Relaxed structures: amorphous Ge32Sn14S54

A learned potential made each cell by melting and quenching, and DFT then relaxed it at 0 K.

A cell of the glass, with its volume free (32 Ge, 54 S and 14 Sn atoms), relaxed in r2SCAN+rVV10:
100
Lattice="13.6548 0 0 0 13.6548 0 0 0 13.6548" pbc="T T T"
S 3.156 12.778 0.038
S 9.768 13.515 0.453
S 10.805 7.895 0.679
Ge 1.388 2.823 0.764
S 1.529 8.823 0.899
Ge 10.299 3.931 1.25
Sn 6.527 5.134 1.28
S 0.44 5.239 1.251
Sn 11.033 10.234 1.825
S 8.245 3.207 1.859
Ge 2.293 6.851 1.888
Ge 10.273 6.289 2.039
Ge 3.249 12.097 2.107
Ge 4.915 2.041 2.312
S 8.292 10.678 2.312
Ge 8.933 12.811 2.344
Ge 0.191 9.819 2.408
S 11.836 2.818 2.537
S 4.47 10.263 2.547
S 2.903 3.223 2.604
S 8.173 6.586 2.863
S 1.135 11.988 2.873
Ge 13.02 4.612 3.158
S 7.481 0.469 3.327
S 4.016 0.053 3.515
S 10.935 13.037 3.516
S 11.629 6.209 3.867
Ge 1.57 2.038 4.273
S 5.693 2.974 4.423
S 1.121 8.915 4.49
S 11.191 9.602 4.454
Ge 5.711 10.553 4.475
Ge 3.453 8.299 4.732
Ge 5.992 13.031 4.664
Sn 8.317 9.331 4.761
S 0.589 4.152 4.946
Sn 8.062 4.618 4.854
Sn 12.197 1.168 5.272
Ge 3.98 4.722 5.305
Ge 10.698 11.627 5.269
Sn 1.462 11.411 5.641
S 5.943 6.125 5.754
S 3.928 10.256 6.044
S 10.145 2.563 6.113
S 8.651 11.577 6.065
Ge 3.367 1.622 6.226
Ge 5.894 1.307 6.27
Sn 0.017 7.45 6.406
S 2.567 6.809 6.679
S 12.146 12.532 6.662
S 9.556 5.954 6.931
Ge 11.367 4.367 7.28
S 3.887 3.587 7.446
S 2.525 13.646 7.653
S 7.364 8.622 7.761
Ge 5.968 6.847 7.902
S 10.771 9.289 8.021
S 0.557 9.551 8.127
S 13.466 1.995 8.212
Sn 9.746 1.181 8.358
Ge 9.292 7.629 8.394
Sn 1.647 4.332 8.534
S 6.009 12.496 8.469
Ge 3.679 7.515 8.599
S 7.521 2.288 8.924
Ge 0.422 13.482 9.019
S 6.709 5.229 9.239
Ge 2.773 9.785 9.175
S 12.79 6.458 9.327
Ge 12.464 8.633 9.318
S 10.516 3.59 9.443
Ge 6.751 0.498 9.839
Sn 3.765 12.597 9.937
Ge 12.312 2.477 10.106
S 3.187 5.902 10.153
Ge 7.323 11.057 10.165
S 9.333 7.255 10.577
S 11.704 0.519 10.924
Ge 2.063 2.784 10.906
Ge 7.216 6.522 11.009
S 5.797 8.184 10.958
S 8.314 13.119 10.993
S 1.461 0.557 11.122
S 4.971 1.09 11.069
Ge 0.22 11.088 11.303
S 2.311 9.215 11.401
S 12.297 9.323 11.399
S 13.578 3.669 11.527
S 5.515 11.26 11.7
Ge 1.912 6.897 11.853
Sn 12.718 6.37 11.986
Ge 13.222 0.552 12.835
S 7.774 5.304 12.756
S 10.555 3.221 12.873
S 3.06 3.254 12.874
Sn 8.387 1.792 13.109
Sn 4.544 9.091 13.073
Sn 5.669 13.326 13.218
S 13.267 11.899 13.291
S 3.464 6.477 13.507

A cell of the glass, with its volume free (32 Ge, 54 S and 14 Sn atoms), relaxed in r2SCAN+rVV10:
100
Lattice="13.5265 0 0 0 13.5265 0 0 0 13.5265" pbc="T T T"
S 10.339 2.483 0.086
S 4.352 10.135 0.221
S 3.678 0.004 0.276
Sn 12.479 3.942 0.349
S 0.142 1.173 0.384
Ge 4.883 3.867 0.417
S 10.413 5.732 0.443
S 7.523 12.351 0.566
Ge 6.508 10.381 1.024
Ge 2.205 1.529 1.105
Ge 11.442 7.528 1.214
S 1.083 11.251 1.482
Ge 3.328 11.702 1.679
Ge 11.098 1.228 1.817
S 7.586 6.394 1.781
S 10.264 9.334 1.908
Sn 6.473 0.98 2.1
Sn 5.098 6.503 2.375
S 13.141 6.717 2.367
Sn 9.276 4.362 2.46
S 5.049 3.923 2.604
Sn 2.028 7.903 2.576
S 12.045 3.318 2.877
S 8.85 1.282 3.23
S 2.287 1.689 3.294
Ge 6.724 9.405 3.38
S 2.104 5.61 3.748
S 11.394 12.328 3.663
Ge 1.17 13.259 3.989
S 4.577 9.942 4.188
S 10.18 6.196 4.33
Ge 3.72 12.157 4.434
S 5.742 13.261 4.386
Sn 12.73 5.152 4.559
Ge 9.5 13.172 4.623
Ge 7.982 11.152 4.756
Ge 12.88 8.489 4.949
S 5.333 6.828 5.018
S 1.632 8.865 5.099
S 9.709 9.572 5.178
Ge 11.684 10.75 5.222
S 7.605 3.977 5.399
S 4.127 3.323 5.562
Ge 2.776 6.615 5.704
Ge 5.677 4.884 6.004
Ge 9.126 5.473 6.132
S 0.951 0.664 6.232
Ge 12.641 2.175 6.336
Ge 10.559 0.61 6.668
Sn 4.882 9.646 6.835
S 7.191 11.015 6.92
S 3.742 11.993 6.978
S 12.051 7.815 7.141
Sn 5.871 13.428 7.09
S 11.443 12.015 7.23
S 10.585 4.298 7.355
S 8.126 7 7.398
S 1.41 4.427 7.504
Sn 0.648 11.958 7.569
Ge 3.544 3.655 7.686
Sn 9.632 9.129 7.814
S 5.117 5.198 8.164
S 1.915 8.197 8.471
S 7.687 2.525 8.583
Ge 9.149 0.7 8.808
S 3.796 1.799 8.819
Ge 12.812 1.973 8.937
Ge 13.275 8.051 8.984
Ge 9.386 3.977 9.295
S 0.043 13.427 9.616
Ge 1.012 4.86 9.67
S 10.705 2.104 10.03
S 12.82 6.194 10.147
S 12.747 9.945 10.066
Sn 10.946 12.188 10.164
Ge 5.661 2.434 10.267
Sn 7.733 6.171 10.301
S 5.003 8.344 10.294
Ge 2.959 7.555 10.386
S 8.429 11.109 10.433
S 2.759 11.152 10.486
S 5.777 0.12 10.617
S 2.966 5.311 10.603
S 0.369 3.002 10.668
S 9.686 7.745 10.695
Sn 2.381 0.115 11.264
Ge 4.971 10.545 11.286
Ge 1.008 10.166 11.746
Sn 8.042 13.492 11.714
Ge 8.968 9.502 11.871
S 1.845 8.084 12.2
S 4.982 5.908 13.046
S 12.37 8.524 12.971
S 7.164 8.847 12.961
S 11.589 12.165 13.018
Ge 7.32 5.589 13.147
Ge 0.482 12.361 13.093
S 6.883 3.108 13.248
S 2.795 3.277 13.359
Ge 10.828 10.067 13.373

A cell of the glass, with its volume free (32 Ge, 54 S and 14 Sn atoms), relaxed in r2SCAN+rVV10:
100
Lattice="13.5048 0 0 0 13.5048 0 0 0 13.5048" pbc="T T T"
Ge 12.424 10.198 0.308
Ge 7.094 10.823 0.942
Ge 4.554 11.656 1.009
Ge 7.28 4.762 1.189
S 9.429 5.417 1.211
S 1.236 9.858 1.192
Ge 3.949 5.537 1.344
S 4.15 8.07 1.301
S 3.133 2.666 1.441
S 7.787 8.67 1.495
S 12.38 12.295 1.484
S 10.095 1.675 1.838
Ge 1.158 4.163 1.756
S 6.666 2.663 1.863
S 11.142 9.105 2.094
S 8.404 12.238 2.211
Ge 5.963 7.943 2.575
Ge 0.656 11.532 2.604
S 6.381 5.782 3.041
S 2.043 13.134 3.065
Ge 8.362 1.925 3.228
S 2.338 5.594 3.304
Sn 2.312 8.24 3.302
Sn 11.534 3.156 3.483
Sn 10.635 11.301 3.531
S 5.258 13.428 3.502
Ge 12.792 8.417 3.595
Sn 4.62 2.47 3.825
Ge 7.458 13.271 4.09
S 5.924 9.277 4.316
S 9.053 3.749 4.405
S 13.463 10.506 4.45
S 1.112 2.542 4.501
Sn 8.556 9.268 4.535
S 11.408 0.98 4.933
Sn 3.23 12.241 5.235
S 11.58 8.263 5.648
Ge 13.417 1.122 5.761
Sn 9.286 6.714 5.838
S 6.662 2.15 5.929
S 12.936 5.375 6.17
S 6.541 5.774 6.199
Ge 1.152 3.948 6.355
Ge 0.248 7.532 6.488
S 0.708 12.709 6.491
Ge 8.172 12.833 6.524
S 3.399 1.078 6.574
Ge 8.165 3.902 6.674
Ge 3.681 8.07 6.762
S 8.806 10.598 6.778
Ge 3.543 4.277 7.255
S 6.044 12.43 7.261
Sn 11.523 10.614 7.518
Ge 5.473 1.109 7.589
S 13.448 2.429 7.641
S 2.682 9.98 7.806
Sn 9.738 1.443 7.853
S 2.597 6.363 8.05
Ge 6.827 6.577 8.219
S 8.838 7.553 8.356
S 11.626 13.271 8.519
Sn 1.667 0.619 8.569
S 5.289 8.173 8.653
S 13.02 8.3 8.754
Sn 7.785 9.968 9.34
S 3.078 3.193 9.39
Ge 1.381 9.329 9.445
Ge 11.504 5.193 9.467
S 6.649 4.869 9.613
S 8.398 0.137 9.852
S 10.808 2.991 9.908
S 4.045 13.026 10.041
Ge 3.899 6.558 10.065
S 10.413 10.397 10.055
Sn 5.241 2.14 10.238
S 0.376 5.13 10.172
Ge 10.326 12.635 10.205
S 0.746 11.198 10.568
S 2.344 8.086 11.052
Ge 12.385 1.93 11.195
S 6.973 8.21 11.384
Ge 5.845 12.089 11.39
Ge 7.704 5.901 11.502
Ge 2.616 12.042 11.502
Sn 1.439 3.365 11.648
S 10.898 6.112 11.591
Ge 0.258 6.793 11.859
S 11.234 13.471 12.088
S 8.539 3.165 12.26
S 4.145 10.563 12.258
Ge 8.91 8.577 12.651
S 8.609 10.935 12.765
Ge 3.572 1.54 12.887
Ge 10.291 4.371 12.852
S 5.939 5.273 13.013
S 1.858 13.418 13.039
Sn 8.809 0.747 13.079
S 12.175 3.208 13.226
S 1.934 5.526 13.304
S 5.468 0.056 13.373

A cell of the glass, with its volume free (32 Ge, 54 S and 14 Sn atoms), relaxed in r2SCAN+rVV10:
100
Lattice="13.4914 0 0 0 13.4914 0 0 0 13.4914" pbc="T T T"
Ge 11.827 1.444 0.165
Ge 1.653 13.39 0.159
Ge 5.266 1.258 0.296
S 9.461 5.375 0.311
S 12.954 3.607 0.46
S 9.466 11.842 0.692
Sn 7.959 3.368 0.755
S 2.494 6.234 0.769
S 2.182 11.142 0.837
Ge 4.716 5.935 0.939
Ge 8.812 9.518 1.024
S 6.249 12.736 1.161
Ge 2.35 3.632 1.412
Ge 5.442 9.717 1.419
S 12.086 9.886 1.443
S 3.283 0.927 1.595
S 13.388 0.434 1.735
S 9.835 1.839 1.733
S 5.995 7.376 1.996
S 4.698 4.071 2.135
Ge 0.84 9.41 2.302
Sn 11.439 4.679 2.496
Ge 8.127 12.41 2.605
S 7.421 10.141 2.908
Sn 11.781 12.165 2.851
Sn 7.097 4.469 3.388
S 12.411 7.143 3.438
Ge 2.727 13.153 3.731
S 6.9 1.908 3.929
S 0.375 11.063 3.905
S 0.333 4.26 4.029
Ge 9.344 1.495 4.113
S 3.632 9.695 4.144
Sn 3.49 7.161 4.273
S 2.694 1.832 4.682
S 9.663 3.809 4.719
S 12.473 1.04 5.073
Ge 7.147 7.364 5.118
S 4.713 12.704 5.134
Ge 13.237 6.123 5.197
Ge 0.706 2.457 5.349
S 4.989 4.077 5.866
S 1.492 7.18 6.129
Ge 10.268 7.451 6.098
Sn 13.121 9.789 6.129
Ge 6.609 2.529 6.152
S 7.592 9.567 6.237
Ge 4.108 10.543 6.231
S 5.093 7.327 6.334
S 10.985 11.645 6.36
Sn 8.311 12.265 6.667
Ge 4.812 0.848 6.779
Ge 8.894 3.849 6.928
S 11.849 5.847 6.914
S 8.35 6.22 6.86
Ge 11.555 0.201 6.978
S 1.706 11.331 6.967
S 0.927 3.293 7.368
S 9.599 1.061 7.584
Ge 3.177 2.889 7.733
Ge 5.639 5.446 7.707
S 10.233 8.679 8.222
Ge 8.07 9.323 8.388
S 5.237 13.01 8.543
S 12.744 0.435 8.84
Sn 1.44 6.521 8.789
S 3.148 8.613 8.828
Sn 11.307 2.886 8.907
S 3.533 4.903 8.884
Ge 1.692 10.283 8.937
S 13.071 9.687 9.005
S 8.105 11.396 9.119
S 2.673 1.478 9.597
S 6.674 8.008 9.576
Sn 11.343 11.657 9.79
Sn 11.475 7.402 10.113
Ge 4.805 0.972 10.227
S 6.264 2.649 10.333
S 13.418 4.048 10.296
S 9.323 5.842 10.253
Sn 5.047 10.002 10.348
S 2.272 11.572 10.676
S 10.013 2.573 11.274
Sn 0.943 2.027 11.54
S 10.452 9.214 11.687
Ge 7.807 1.767 11.922
Ge 10.464 4.77 11.878
Ge 2.869 5.649 11.917
Sn 7.649 7.181 11.978
S 4.662 13.228 12.049
S 12.554 12.1 12.051
Ge 12.91 5.291 12.214
S 5.347 5.546 12.307
S 0.482 8.636 12.294
S 3.935 8.718 12.323
Ge 2.196 10.053 12.361
S 2.927 3.302 12.564
Ge 12.255 10.042 12.711
Ge 7.527 12.23 12.687
S 6.961 9.829 12.939

A cell of the glass, with its volume free (32 Ge, 54 S and 14 Sn atoms), relaxed in r2SCAN+rVV10:
100
Lattice="13.463 0 0 0 13.463 0 0 0 13.463" pbc="T T T"
S 7.078 6.037 0.111
Sn 1.907 7.981 0.165
S 0.804 13.307 0.211
Ge 4.971 6.127 0.69
S 9.697 2.597 0.758
S 13.166 5.046 0.926
Ge 9.732 9.483 0.863
S 10.805 11.445 1.064
S 4.325 8.245 1.264
S 0.891 10.016 1.406
Ge 7.91 13.045 1.402
S 3.738 1.455 1.617
Sn 2.769 12.161 1.612
Sn 7.532 3.887 1.858
Ge 12.977 0.264 2.135
Ge 13.205 3.075 2.277
Ge 11.402 6.069 2.399
Ge 1.321 6.085 2.458
S 4.756 4.948 2.557
S 7.178 11.212 2.736
S 6.748 1.173 2.853
S 9.652 8.785 3.102
S 11.25 3.866 3.337
S 1.575 3.91 3.438
Ge 8.17 6.828 3.419
Ge 10.287 0.57 3.514
Sn 12.424 9.518 3.627
S 1.396 13.269 3.585
Ge 5.554 12.684 3.705
Sn 4.177 7.159 3.762
S 13.102 6.892 3.875
S 6.45 7.827 4.629
S 10.674 12.033 4.669
Ge 8.11 1.227 4.849
S 11.97 1.403 5
Sn 8.377 10.63 5.044
S 1.281 9.895 5.178
S 7.389 3.402 5.325
S 9.695 6.371 5.265
Ge 0.825 12.184 5.625
Ge 11.801 3.668 5.659
S 6.77 12.991 5.748
Ge 3.663 1.095 5.954
Ge 9.348 4.239 6.098
Sn 1.423 4.568 6.066
Sn 4.576 10.448 6.141
S 4.097 4.329 6.269
S 11.537 9.291 6.294
S 1.368 1.885 6.45
Ge 11.764 13.035 6.6
S 2.86 12.413 6.764
Ge 0.195 9.144 7.114
Ge 10.607 7.349 7.401
S 9.318 1.401 7.55
S 3.699 8.439 7.502
S 0.47 7.026 7.715
Sn 6.444 6.424 7.814
S 8.439 8.419 7.805
S 9.437 11.573 7.827
S 4.591 1.357 8.165
S 8.784 4.884 8.204
Ge 4.051 3.525 8.317
S 5.788 10.92 8.443
S 12.204 2.894 8.495
Ge 0.844 2.125 8.628
S 0.665 10.641 8.668
Ge 7.854 2.799 8.819
Ge 9.043 13.324 9.192
S 2.045 3.922 9.294
Ge 9.146 9.932 9.289
Ge 4.545 9.289 9.365
S 5.503 4.497 9.694
S 0.835 0.33 9.833
Sn 3.289 13.018 9.82
Ge 0.895 6.951 10
S 11.255 9.553 9.959
S 5.846 7.672 10.27
Ge 11.369 1.997 10.411
Ge 3.884 6.191 10.396
Sn 6.58 12.734 10.449
S 11.017 13.296 10.39
S 12.157 6.136 10.605
Ge 0.856 9.442 10.654
S 9.373 3.041 10.803
S 3.168 9.815 11.072
S 8.102 10.737 11.088
Ge 10.956 7.826 11.335
S 8.892 7.173 11.387
S 3.596 1.537 11.63
S 12.589 2.728 12.063
Ge 8.565 1.417 12.606
S 3.534 5.412 12.62
Sn 10.877 4.564 12.716
Sn 7.379 8.667 12.854
S 6.552 2.743 12.994
Ge 12.742 10.682 13.123
Ge 5.022 1.143 13.309
Sn 1.835 2.249 13.449
S 11.708 8.362 13.425
S 5.906 12.569 13.384

A cell of the glass, with its volume free (32 Ge, 54 S and 14 Sn atoms), relaxed in r2SCAN+rVV10:
100
Lattice="13.4136 0 0 0 13.4136 0 0 0 13.4136" pbc="T T T"
Ge 4.608 9.933 0.018
S 1.953 2.14 0.154
Sn 10.759 3.506 0.326
Sn 10.365 10.714 0.366
S 7.889 8.882 0.467
Ge 8.002 2.052 0.73
S 13.025 4.821 0.779
S 9.243 5.722 1.037
Sn 0.491 12.693 1.237
Ge 3.043 7.823 1.381
S 6.37 12 1.542
S 12.324 1.335 1.573
Sn 4.137 2.343 1.566
Ge 4.284 12.921 1.594
Ge 7.136 4.66 1.668
S 0.996 8.725 1.708
S 3.249 5.659 1.9
Sn 12.207 7.16 2.044
Ge 0.633 2.814 2.079
S 4.495 9.276 2.217
Ge 7.446 0.276 2.562
Ge 10.436 3.73 3.198
S 12.647 11.275 3.171
S 6.663 6.347 3.277
Ge 2.756 11.804 3.278
S 9.44 12.843 3.314
S 9.81 8.982 3.467
Ge 4.59 5.73 3.742
S 1.834 0.461 3.868
Ge 1.006 9.911 3.878
S 6.046 0.647 4.336
S 8.627 2.957 4.301
S 10.492 5.811 4.29
Ge 9.113 10.881 4.343
S 0.716 5.687 4.353
S 6.982 10.299 4.596
S 12.037 2.922 4.734
S 4.493 3.759 4.686
Sn 12.94 13.272 4.895
S 3.861 7.384 5.073
Sn 1.964 3.091 5.172
Ge 11.324 8.823 5.324
S 3.876 11.216 5.346
Ge 5.963 12.096 5.356
Ge 12.217 5.094 5.781
Ge 10.084 1.959 5.935
Ge 2.012 6.505 5.962
Sn 8.485 5.571 6.067
S 10.27 10.863 6.297
S 0.81 11.847 6.785
S 3.642 1.088 6.883
S 10.116 7.486 6.984
S 1.003 8.106 7.102
Ge 3.009 12.233 7.306
S 6.927 2.621 7.356
S 2.347 4.779 7.384
S 6.571 12.344 7.495
S 10.026 3.837 7.598
Ge 8.657 9.26 7.561
S 0.152 1.957 7.719
Ge 5.619 0.917 7.908
Sn 5.017 5.174 7.905
S 4.444 7.852 8.376
Sn 13.024 13.101 8.778
Ge 8.647 2.552 8.864
Sn 13.339 5.108 8.97
S 7.472 6.571 8.992
Ge 2.288 8.071 8.968
S 9.566 0.609 9.177
Ge 1.952 2.183 9.287
Ge 9.928 9.183 9.798
S 1.796 10.095 9.782
S 12.146 8.656 9.981
S 5.463 0.868 10.117
Sn 3.755 11.796 10.082
S 1.703 6.493 10.347
S 6.496 9.623 10.325
S 1.694 13.41 10.291
S 4.41 4.366 10.386
Ge 5.671 7.447 10.452
Ge 8.995 7.031 10.635
S 8.102 3.518 10.82
S 10.625 5.495 10.834
S 0.263 3.316 10.874
Ge 5.942 2.929 10.978
S 9.836 11.001 11.176
Ge 7.855 12.355 11.249
Sn 11.071 0.819 11.463
Ge 12.331 6.879 11.629
Sn 0.358 9.528 12.075
Ge 1.547 4.348 12.541
Ge 6.828 10.336 12.456
S 3.408 8.178 12.613
S 12.589 11.831 12.607
Ge 7.976 6.851 12.904
S 9.106 0.087 12.994
S 5.881 1.853 13.018
S 6.151 5.612 13.201
S 3.346 11.805 13.166
S 11.267 8.24 13.299
